Relaxed structures: monolayer α-In2Se3 (octahedral In down) on Ti(10-10)

The learned potential PET-MAD placed the sheet on the contact. DFT then relaxed the sheet and the contact's outer planes.

The sheet on a slab of the contact (In18Se27Ti80), relaxed in r2SCAN+rVV10:
125
Lattice="-2.0139 10.4646 0 -12.0835 0 0 0 0 32.4303" pbc="T T F"
Ti -6.042 0 7.069
Ti -8.66 1.046 7.069
Ti -11.278 2.093 7.069
Ti -1.812 3.139 7.069
Ti -4.431 4.186 7.069
Ti -7.049 5.232 7.069
Ti -9.667 6.279 7.069
Ti -12.285 7.325 7.069
Ti -2.82 8.372 7.069
Ti -5.438 9.418 7.069
Ti -1.309 0.523 8.059
Ti -3.927 1.57 8.059
Ti -6.545 2.616 8.059
Ti -9.163 3.663 8.059
Ti -11.781 4.709 8.059
Ti -2.316 5.755 8.059
Ti -4.934 6.802 8.059
Ti -7.552 7.848 8.059
Ti -10.17 8.895 8.059
Ti -12.788 9.941 8.059
Ti -7.351 0.523 9.635
Ti -9.969 1.57 9.635
Ti -0.504 2.616 9.635
Ti -3.122 3.663 9.635
Ti -5.74 4.709 9.635
Ti -8.358 5.755 9.635
Ti -10.976 6.802 9.635
Ti -1.51 7.848 9.635
Ti -4.128 8.895 9.635
Ti -6.747 9.941 9.635
Ti 0 0 10.712
Ti -2.618 1.046 10.712
Ti -5.236 2.093 10.712
Ti -7.854 3.139 10.712
Ti -10.472 4.186 10.712
Ti -1.007 5.232 10.712
Ti -3.625 6.279 10.712
Ti -6.243 7.325 10.712
Ti -8.861 8.372 10.712
Ti -11.479 9.418 10.712
Ti -6.042 0 12.209
Ti -8.66 1.046 12.209
Ti -11.278 2.093 12.209
Ti -1.812 3.139 12.209
Ti -4.431 4.186 12.209
Ti -7.049 5.232 12.209
Ti -9.667 6.279 12.209
Ti -12.285 7.325 12.209
Ti -2.82 8.372 12.209
Ti -5.438 9.418 12.209
Ti -1.309 0.523 13.57
Ti -3.927 1.57 13.57
Ti -6.545 2.616 13.57
Ti -9.163 3.663 13.57
Ti -11.781 4.709 13.57
Ti -2.316 5.755 13.57
Ti -4.934 6.802 13.57
Ti -7.552 7.848 13.57
Ti -10.17 8.895 13.57
Ti -12.788 9.941 13.57
Ti -7.254 0.555 14.629
Ti -3.137 3.651 14.635
Ti -5.632 4.7 14.599
Ti -4.257 8.91 14.613
Ti -6.699 9.969 14.63
Ti -0.557 2.58 14.664
Ti -8.216 5.781 14.829
Ti -1.692 7.808 14.777
Ti -9.958 1.553 14.882
Ti -11.015 6.809 14.873
Ti -2.135 10.291 16.137
Ti -5.102 2.297 16.197
Ti -7.775 3.221 16.212
Ti -10.384 4.222 16.244
Ti -1.012 4.968 16.207
Ti -8.885 8.703 16.159
Ti -11.553 9.33 16.155
Ti -2.685 0.936 16.281
Ti -3.747 5.927 16.281
Ti -6.225 7.69 16.323
Se -8.293 0.865 16.869
Se -11.611 2.074 16.915
Se -9.415 6.459 16.95
Se -6.245 5.181 17.017
Se -12.666 7.267 16.985
Se -3.755 8.432 17.048
Se -2.95 3.467 17.205
Se -6.951 10.284 17.155
Se -9.097 3.547 18.439
In -11.964 4.658 18.968
In -10.374 8.885 18.981
In -2.039 1.095 19.224
In -5.999 1.968 19.197
In -6.428 8.168 19.378
In -3.773 5.392 19.531
In -9.988 1.078 19.693
In -1.738 8.733 19.809
In -8.399 4.965 20.487
Se -8.395 9.948 20.548
Se -10.529 6.457 20.588
Se -12.227 2.514 20.691
Se -3.908 2.874 20.877
Se -4.456 9.427 20.959
Se -6.247 6.08 21.414
Se -1.924 6.272 21.612
Se -8.1 2.587 21.71
Se -12.045 9.548 22.004
In -1.526 3.522 22.789
In -9.55 10.34 23.044
In -5.498 3.376 23.075
In -11.616 6.996 23.099
In -5.24 10.282 23.265
In -7.251 6.746 23.774
In -3.19 6.74 23.884
In -9.304 3.264 23.988
Se -5.367 0.942 24.217
Se -11.517 4.553 24.236
In -13.28 10.247 24.207
Se -9.417 7.987 24.334
Se -1.326 1.197 24.405
Se -3.423 4.259 24.592
Se -5.247 8.085 24.784
Se -7.195 4.455 24.995
Se -9.141 0.959 25.172
Se -13.291 7.824 25.199
